Relaxed surfaces of PtGa3Te (R-3m)

Miller indices refer to the conventional cell with roughly a = 4.2 Å, c = 41.9 Å. A slab's termination, or an adsorbate's site, needn't be the most stable one. Unless it was free, the lattice is the bulk crystal's, which may come from another functional.

A (0001) slab (6 Ga, 2 Pt and 2 Te atoms), relaxed in r2SCAN+D4:
10
Lattice="4.1458 0 0 -2.0729 3.5903 0 0 0 25.6822" pbc="T T F"
Te 0 0 7.126
Ga 2.073 1.197 8.471
Ga 0 0 10.451
Pt 2.073 1.197 10.986
Ga 0 2.394 12.09
Ga 2.073 1.197 13.592
Pt 0 2.394 14.697
Ga 0 0 15.231
Ga 0 2.394 17.211
Te 0 0 18.556
